Relaxed structures from a DFT study of these cases:
- (cyclopentadienyl)tris(dimethylamido)hafnium adsorbed on a full inhibitor layer of ethanol (bound by EtOH → C2H5O* + ½ H2; 4.7 per nm²) on bare Cu(111)
- the reaction HfCp(NMe2)3 → C11H22HfN3* + H* (by C-H scission; HfCp(NMe2)3 = (cyclopentadienyl)tris(dimethylamido)hafnium) at a full inhibitor layer of ethanol (bound by EtOH → C2H5O* + ½ H2; 4.7 per nm²) on bare Cu(111)
- the reaction [C2H5O]* + HfCp(NMe2)3 → NMe2* + [C2H5O]Hf(C5H5)(NMe2)2 (HfCp(NMe2)3 = (cyclopentadienyl)tris(dimethylamido)hafnium) at a full inhibitor layer of ethanol (bound by EtOH → C2H5O* + ½ H2; 4.7 per nm²) on bare Cu(111)
- the reaction HfCp(NMe2)3 → Hf(C5H5)(NMe2)2* + NMe2* (HfCp(NMe2)3 = (cyclopentadienyl)tris(dimethylamido)hafnium) at a full inhibitor layer of ethanol (bound by EtOH → C2H5O* + ½ H2; 4.7 per nm²) on bare Cu(111)
- (cyclopentadienyl)tris(dimethylamido)hafnium adsorbed on a full inhibitor layer of ethanol (bound by EtOH → C2H5O* + ½ H2; 4.7 per nm²), less one molecule per cell, on bare Cu(111)
- the reaction HfCp(NMe2)3 → Hf(C5H5)(NMe2)2* + NMe2* (HfCp(NMe2)3 = (cyclopentadienyl)tris(dimethylamido)hafnium) at a full inhibitor layer of ethanol (bound by EtOH → C2H5O* + ½ H2; 4.7 per nm²), less one molecule per cell, on bare Cu(111)
- the reaction [C2H5O]* + HfCp(NMe2)3 → NMe2* + [C2H5O]Hf(C5H5)(NMe2)2 (HfCp(NMe2)3 = (cyclopentadienyl)tris(dimethylamido)hafnium) at a full inhibitor layer of ethanol (bound by EtOH → C2H5O* + ½ H2; 4.7 per nm²), less one molecule per cell, on bare Cu(111)
- the reaction HfCp(NMe2)3 → C11H22HfN3* + H* (by C-H scission; HfCp(NMe2)3 = (cyclopentadienyl)tris(dimethylamido)hafnium) at a full inhibitor layer of ethanol (bound by EtOH → C2H5O* + ½ H2; 4.7 per nm²), less one molecule per cell, on bare Cu(111)

They can include metastable forms and reference structures, such as a clean host or a free molecule. Learned potentials proposed many of the starting structures, and made any amorphous part.

A slab (C23Cu108H53HfN3O6), relaxed in r2SCAN+rVV10 with the first 54 atoms held:
194
Lattice="13.0813 0 0 -6.5407 11.3288 0 0 0 30" pbc="T T F"
Cu 2.907 0 6
Cu 7.267 0 6
Cu 11.628 0 6
Cu 0.727 1.259 6
Cu 5.087 1.259 6
Cu 9.448 1.259 6
Cu -1.454 2.518 6
Cu 2.907 2.518 6
Cu 7.267 2.518 6
Cu 0.727 3.776 6
Cu 5.087 3.776 6
Cu 9.448 3.776 6
Cu -1.454 5.035 6
Cu 2.907 5.035 6
Cu 7.267 5.035 6
Cu -3.634 6.294 6
Cu 0.727 6.294 6
Cu 5.087 6.294 6
Cu -1.454 7.553 6
Cu 2.907 7.553 6
Cu 7.267 7.553 6
Cu -3.634 8.811 6
Cu 0.727 8.811 6
Cu 5.087 8.811 6
Cu -5.814 10.07 6
Cu -1.453 10.07 6
Cu 2.907 10.07 6
Cu 1.454 0 8.056
Cu 5.814 0 8.056
Cu 10.174 0 8.056
Cu -0.727 1.259 8.056
Cu 3.634 1.259 8.056
Cu 7.994 1.259 8.056
Cu 1.454 2.518 8.056
Cu 5.814 2.518 8.056
Cu 10.174 2.518 8.056
Cu -0.727 3.776 8.056
Cu 3.634 3.776 8.056
Cu 7.994 3.776 8.056
Cu -2.907 5.035 8.056
Cu 1.454 5.035 8.056
Cu 5.814 5.035 8.056
Cu -0.727 6.294 8.056
Cu 3.634 6.294 8.056
Cu 7.994 6.294 8.056
Cu -2.907 7.553 8.056
Cu 1.454 7.553 8.056
Cu 5.814 7.553 8.056
Cu -5.087 8.811 8.056
Cu -0.727 8.811 8.056
Cu 3.634 8.811 8.056
Cu -2.907 10.07 8.056
Cu 1.454 10.07 8.056
Cu 5.814 10.07 8.056
Cu 2.169 1.247 10.142
Cu 6.524 1.238 10.084
Cu 10.896 1.245 10.123
Cu -0.015 2.496 10.117
Cu 4.348 2.494 10.104
Cu 8.726 2.499 10.094
Cu 2.184 3.761 10.088
Cu 6.526 3.774 10.123
Cu 10.887 3.761 10.089
Cu -0.004 5.02 10.065
Cu 4.356 4.999 10.093
Cu 8.714 5.015 10.135
Cu -2.216 6.276 10.103
Cu 2.184 6.311 10.119
Cu 6.541 6.285 10.081
Cu -4.355 7.542 10.137
Cu -0.005 7.531 10.064
Cu 4.333 7.537 10.082
Cu -2.196 8.804 10.085
Cu 2.192 8.802 10.114
Cu 6.558 8.797 10.099
Cu -4.364 10.063 10.12
Cu -0.017 10.053 10.083
Cu 4.339 10.074 10.108
Cu -2.191 11.326 10.106
Cu 2.201 11.304 10.147
Cu 6.531 11.323 10.089
Cu 0.664 8.771 12.048
Cu 5.093 8.759 12.028
Cu 7.27 2.484 12.076
Cu -1.398 2.556 12.13
Cu 0.724 3.802 12.104
Cu -1.429 5.047 12.095
Cu 2.877 5.063 12.107
Cu 0.712 6.274 12.11
Cu 5.037 6.269 12.073
Cu -1.44 7.509 12.086
Cu 7.219 7.577 12.141
Cu 7.263 10.039 12.133
Cu -1.397 10.058 12.121
Cu 0.722 11.299 12.097
Cu 5.032 11.287 12.131
Cu 2.89 0.047 12.151
Cu 5.147 1.227 12.157
Cu 9.397 1.173 12.195
Cu 0.72 1.298 12.188
Cu 2.832 2.563 12.173
Cu 5.064 3.8 12.186
Cu 9.428 3.792 12.161
Cu 7.216 4.964 12.156
Cu -3.562 6.277 12.222
Cu -3.629 8.768 12.166
Cu 2.867 7.53 12.295
Cu 2.877 10.021 12.284
O 4.305 2.442 13.526
O 10.23 2.478 13.496
O 7.902 6.291 13.501
O -2.856 10.07 13.519
O 6.481 11.292 13.538
N 2.887 8.793 13.872
H 4.998 8.734 14.16
H 0.783 8.832 14.19
H 1.12 5.873 14.51
C 4.06 8.698 14.736
H -1.325 5.438 14.787
C 1.725 8.839 14.758
C 10.486 2.389 14.896
C 4.363 2.597 14.937
H 6.432 3.162 14.929
H 6.441 5.932 14.892
C 7.493 6.244 14.865
H -1.376 9.587 14.875
C -2.427 9.907 14.871
C 6.586 11.163 14.949
H 2.1 0.419 14.97
H 11.544 2.138 15.04
H -3.23 7.931 15.045
H 9.76 0.374 15.063
H 0.815 4.261 15.144
H 6.15 1.432 15.176
H 3.964 3.588 15.191
H 8.326 4.297 15.188
H 6.764 10.108 15.198
H 0.978 1.752 15.251
H 10.322 3.373 15.347
H 7.548 7.254 15.288
H 4.054 7.754 15.298
H 12.172 0.117 15.408
H 8.543 1.611 15.396
H 3.707 1.853 15.403
C 5.784 2.433 15.425
C 0.737 5.33 15.393
H 1.71 7.977 15.44
H 1.733 9.754 15.37
H -2.471 10.88 15.376
C 1.171 0.698 15.471
C 9.595 1.349 15.533
H 4.087 9.524 15.463
C -0.706 5.714 15.648
C -3.281 8.884 15.581
H -4.323 9.208 15.61
C 8.353 5.286 15.653
H 9.391 5.627 15.673
H -0.797 6.794 15.792
H 4.729 5.423 16.137
H 5.86 2.58 16.506
H -1.089 5.208 16.538
O 1.536 5.616 16.501
H 1.299 0.579 16.551
H 9.797 1.265 16.605
H -2.934 8.726 16.606
H 7.992 5.198 16.682
C 4.668 5.583 17.204
H 5.159 7.74 17.412
H 0.408 9.154 17.363
H 2.649 10.107 17.715
C 4.879 6.805 17.875
H 4.038 3.583 17.967
Hf 2.393 6.207 18.114
H 0.017 7.585 18.095
C 4.293 4.614 18.168
C 0.604 8.5 18.227
H 0.729 3.705 18.328
N 2.022 8.198 18.367
C 2.772 9.414 18.563
H 3.836 9.209 18.675
H 0.217 9.009 19.123
C 4.651 6.592 19.259
C 0.605 4.058 19.355
C 4.298 5.238 19.441
N 1.129 5.398 19.501
H 2.435 9.951 19.463
H -0.47 4.022 19.59
H 1.103 3.335 20.023
H 4.721 7.338 20.036
H 4.045 4.766 20.378
C 0.962 5.895 20.846
H 1.338 6.918 20.925
H -0.098 5.902 21.142
H 1.497 5.28 21.591

A slab (C23Cu108H53HfN3O6), relaxed in r2SCAN+rVV10 with the first 54 atoms held:
194
Lattice="13.0813 0 0 -6.5407 11.3288 0 0 0 30" pbc="T T F"
Cu 2.907 0 6
Cu 7.267 0 6
Cu 11.628 0 6
Cu 0.727 1.259 6
Cu 5.087 1.259 6
Cu 9.448 1.259 6
Cu -1.454 2.518 6
Cu 2.907 2.518 6
Cu 7.267 2.518 6
Cu 0.727 3.776 6
Cu 5.087 3.776 6
Cu 9.448 3.776 6
Cu -1.454 5.035 6
Cu 2.907 5.035 6
Cu 7.267 5.035 6
Cu -3.634 6.294 6
Cu 0.727 6.294 6
Cu 5.087 6.294 6
Cu -1.454 7.553 6
Cu 2.907 7.553 6
Cu 7.267 7.553 6
Cu -3.634 8.811 6
Cu 0.727 8.811 6
Cu 5.087 8.811 6
Cu -5.814 10.07 6
Cu -1.453 10.07 6
Cu 2.907 10.07 6
Cu 1.454 0 8.056
Cu 5.814 0 8.056
Cu 10.174 0 8.056
Cu -0.727 1.259 8.056
Cu 3.634 1.259 8.056
Cu 7.994 1.259 8.056
Cu 1.454 2.518 8.056
Cu 5.814 2.518 8.056
Cu 10.174 2.518 8.056
Cu -0.727 3.776 8.056
Cu 3.634 3.776 8.056
Cu 7.994 3.776 8.056
Cu -2.907 5.035 8.056
Cu 1.454 5.035 8.056
Cu 5.814 5.035 8.056
Cu -0.727 6.294 8.056
Cu 3.634 6.294 8.056
Cu 7.994 6.294 8.056
Cu -2.907 7.553 8.056
Cu 1.454 7.553 8.056
Cu 5.814 7.553 8.056
Cu -5.087 8.811 8.056
Cu -0.727 8.811 8.056
Cu 3.634 8.811 8.056
Cu -2.907 10.07 8.056
Cu 1.454 10.07 8.056
Cu 5.814 10.07 8.056
Cu 8.693 0.008 10.133
Cu 6.541 1.216 10.128
Cu 10.884 1.237 10.107
Cu 2.156 1.252 10.096
Cu 0 2.504 10.141
Cu 4.355 2.506 10.068
Cu 8.721 2.504 10.1
Cu 2.177 3.773 10.095
Cu 6.533 3.756 10.067
Cu 10.899 3.767 10.106
Cu -0.01 5.027 10.11
Cu 4.346 5.034 10.141
Cu 8.73 5.017 10.122
Cu -2.18 6.283 10.09
Cu 2.166 6.262 10.093
Cu 6.531 6.288 10.088
Cu 4.367 7.542 10.09
Cu 8.705 7.522 10.117
Cu -2.181 8.783 10.074
Cu 2.149 8.797 10.079
Cu 6.538 8.799 10.122
Cu 4.371 10.05 10.104
Cu -4.386 10.063 10.087
Cu 0.004 10.06 10.116
Cu -2.189 11.322 10.06
Cu 6.527 11.323 10.097
Cu -0.001 7.562 10.168
Cu 2.888 7.555 12.047
Cu 2.918 10.042 12.047
Cu -1.536 10.083 12.049
Cu 2.924 0.001 12.103
Cu 5.055 1.254 12.117
Cu -1.403 2.509 12.118
Cu 2.937 2.485 12.104
Cu 7.211 2.493 12.108
Cu 5.088 3.735 12.119
Cu -1.448 5.013 12.122
Cu 7.249 4.979 12.083
Cu 0.713 6.371 12.147
Cu -3.654 8.83 12.083
Cu -5.774 10.051 12.148
Cu 5.036 11.293 12.143
Cu 9.384 1.193 12.183
Cu 0.787 1.273 12.193
Cu 0.725 3.728 12.155
Cu 9.379 3.779 12.156
Cu 2.964 5.002 12.195
Cu 5.072 6.217 12.152
Cu 9.404 6.27 12.168
Cu 7.323 7.533 12.166
Cu -1.485 7.607 12.161
Cu 5.034 8.807 12.167
Cu 0.719 8.832 12.282
Cu 0.657 11.326 12.292
O 10.236 2.52 13.488
O 1.387 5.071 13.496
O 5.831 7.493 13.512
O 6.498 11.322 13.525
O -2.158 6.296 13.552
N 0.687 10.063 13.862
H -1.414 9.874 14.18
H 2.788 10.183 14.163
H 5.448 4.221 14.742
C -0.476 9.997 14.742
C 1.85 10.172 14.736
H 6.351 1.929 14.811
H 8.628 6.562 14.827
H -3.696 8.16 14.831
C 10.453 2.781 14.87
C 1.2 5.044 14.904
H 3.941 6.16 14.867
C 5.816 7.201 14.906
C 6.582 11.199 14.941
H -1.873 3.575 14.952
H 8.732 4.05 15.045
C -2.317 6.496 14.952
H 5.083 9.671 14.996
H 4.621 1.915 15.129
H 1.32 2.904 15.085
H 0.123 5.086 15.112
H 6.402 6.291 15.076
H 3.791 7.891 15.193
H -5.639 10.564 15.19
H 10.876 1.886 15.338
H 2.871 3.736 15.256
H 1.657 5.944 15.337
H -1.479 7.103 15.32
C -3.643 7.154 15.262
H 1.815 11.096 15.333
H 4.464 11.281 15.338
H 0.232 0.861 15.373
C 4.397 7.004 15.393
H 6.313 8.017 15.444
H -0.389 9.143 15.432
H 1.899 9.323 15.436
H -0.562 10.905 15.35
C 5.589 2.235 15.548
H 8.441 2.369 15.517
C 1.807 3.793 15.499
H -2.264 5.524 15.457
C 5.308 10.611 15.502
C 9.168 3.183 15.552
H -3.121 11.209 15.59
C 5.611 3.738 15.712
H 6.574 4.064 16.11
H -3.808 7.229 16.34
H 4.826 4.064 16.4
H 4.377 6.799 16.467
H 9.343 3.441 16.601
H 1.692 3.789 16.587
H 5.403 10.421 16.575
C -3.206 11.029 16.653
O 5.832 1.6 16.771
H -2.35 8.995 16.885
C -2.801 9.864 17.336
H 2.466 1.609 17.402
C 2.835 0.615 17.613
H 0.818 8.414 17.669
H 2.144 10.472 17.678
Hf 5.266 0.387 18.17
H 7.988 0.629 18.343
N 0.158 10.282 18.407
H -0.758 8.395 18.481
C 0.235 8.846 18.5
C 1.489 10.87 18.467
C -3.06 10.048 18.719
C 2.91 0.003 18.888
H 4.86 3.254 18.905
H 0.73 8.529 19.43
H 1.974 10.67 19.434
H -2.855 9.337 19.506
H 2.611 0.446 19.826
N 5.572 1.516 19.843
C 5.123 2.89 19.902
H 5.91 3.552 20.294
H 4.241 3.014 20.552
C 5.945 1.02 21.148
H -0.239 11.319 21.077
H 6.748 1.627 21.592
H 5.101 1.038 21.858

A slab (C12Cu108H31NO5), relaxed in r2SCAN+rVV10 with the first 54 atoms held:
157
Lattice="13.0813 0 0 -6.5407 11.3288 0 0 0 30" pbc="T T F"
Cu 2.907 0 6
Cu 7.267 0 6
Cu 11.628 0 6
Cu 0.727 1.259 6
Cu 5.087 1.259 6
Cu 9.448 1.259 6
Cu -1.454 2.518 6
Cu 2.907 2.518 6
Cu 7.267 2.518 6
Cu 0.727 3.776 6
Cu 5.087 3.776 6
Cu 9.448 3.776 6
Cu -1.454 5.035 6
Cu 2.907 5.035 6
Cu 7.267 5.035 6
Cu -3.634 6.294 6
Cu 0.727 6.294 6
Cu 5.087 6.294 6
Cu -1.454 7.553 6
Cu 2.907 7.553 6
Cu 7.267 7.553 6
Cu -3.634 8.811 6
Cu 0.727 8.811 6
Cu 5.087 8.811 6
Cu -5.814 10.07 6
Cu -1.453 10.07 6
Cu 2.907 10.07 6
Cu 1.454 0 8.056
Cu 5.814 0 8.056
Cu 10.174 0 8.056
Cu -0.727 1.259 8.056
Cu 3.634 1.259 8.056
Cu 7.994 1.259 8.056
Cu 1.454 2.518 8.056
Cu 5.814 2.518 8.056
Cu 10.174 2.518 8.056
Cu -0.727 3.776 8.056
Cu 3.634 3.776 8.056
Cu 7.994 3.776 8.056
Cu -2.907 5.035 8.056
Cu 1.454 5.035 8.056
Cu 5.814 5.035 8.056
Cu -0.727 6.294 8.056
Cu 3.634 6.294 8.056
Cu 7.994 6.294 8.056
Cu -2.907 7.553 8.056
Cu 1.454 7.553 8.056
Cu 5.814 7.553 8.056
Cu -5.087 8.811 8.056
Cu -0.727 8.811 8.056
Cu 3.634 8.811 8.056
Cu -2.907 10.07 8.056
Cu 1.454 10.07 8.056
Cu 5.814 10.07 8.056
Cu 8.693 0.004 10.125
Cu 6.544 1.214 10.129
Cu 10.888 1.239 10.106
Cu 2.159 1.253 10.085
Cu -0.008 2.509 10.136
Cu 4.358 2.505 10.067
Cu 8.72 2.506 10.094
Cu 2.177 3.772 10.09
Cu 6.534 3.757 10.067
Cu 10.898 3.763 10.109
Cu -0.009 5.031 10.108
Cu 4.345 5.031 10.136
Cu 8.73 5.019 10.124
Cu -2.183 6.282 10.09
Cu 2.164 6.263 10.096
Cu 6.531 6.29 10.084
Cu 4.363 7.544 10.089
Cu 8.704 7.52 10.123
Cu -2.182 8.781 10.075
Cu 2.145 8.797 10.083
Cu 6.537 8.799 10.135
Cu 4.371 10.049 10.11
Cu -4.388 10.061 10.091
Cu 0.004 10.058 10.119
Cu -2.186 11.322 10.059
Cu 6.528 11.315 10.094
Cu 0.001 7.56 10.177
Cu -1.536 10.078 12.047
Cu 2.924 -0.001 12.095
Cu 0.782 1.275 12.144
Cu 5.059 1.252 12.117
Cu -1.409 2.51 12.143
Cu 2.94 2.482 12.093
Cu 7.206 2.494 12.105
Cu 0.727 3.725 12.144
Cu 5.089 3.732 12.122
Cu -1.442 5.001 12.114
Cu 7.242 4.982 12.082
Cu 5.065 6.223 12.131
Cu 2.879 7.561 12.05
Cu -3.654 8.824 12.089
Cu 2.915 10.043 12.05
Cu 5.035 11.289 12.148
Cu 9.381 1.192 12.153
Cu 9.372 3.784 12.152
Cu 2.965 5.002 12.183
Cu 9.397 6.271 12.184
Cu 0.715 6.367 12.168
Cu 7.321 7.528 12.179
Cu -1.483 7.606 12.161
Cu 5.031 8.805 12.184
Cu -5.77 10.044 12.174
Cu 0.701 8.84 12.309
Cu 0.669 11.327 12.299
O -0.023 0.058 13.51
O 10.17 2.484 13.482
O 1.418 5.034 13.499
O -2.14 6.26 13.522
O 5.83 7.46 13.52
N 0.671 10.091 13.891
H -1.439 10.096 14.187
H 2.775 10.071 14.195
H 3.657 6.679 14.795
C -0.503 10.11 14.762
C 1.838 10.106 14.769
C 0.087 0.314 14.903
C 10.098 2.496 14.903
H 2.12 2.869 14.908
C 1.347 4.876 14.912
H 6.068 5.962 14.907
C -2.156 6.392 14.938
C 5.773 7.02 14.873
H -3.168 8.295 14.927
H 7.95 2.371 14.973
H 8.58 4.021 15.02
H -0.28 1.33 15.1
H 3.353 4.116 15.127
H 8.841 6.895 15.07
H 1.149 0.286 15.18
H 0.32 4.59 15.177
H 10.279 1.478 15.27
H 10.906 3.134 15.286
H -1.183 6.781 15.264
C 8.752 2.999 15.374
C 2.33 3.83 15.388
H -2.283 5.396 15.381
H 1.553 5.847 15.382
C 4.379 7.203 15.43
C -3.276 7.306 15.383
H 4.111 8.26 15.447
H -0.513 9.236 15.431
H 1.837 9.237 15.445
H 4.788 10.656 15.413
H -0.519 11.016 15.386
H 1.858 11.016 15.389
H 6.506 7.584 15.463
H 6.222 9.624 15.485
C 5.843 10.625 15.695
H 4.306 6.806 16.446
H 8.692 2.991 16.465
H 2.267 3.701 16.472
H -3.278 7.42 16.47
H 5.924 10.814 16.768
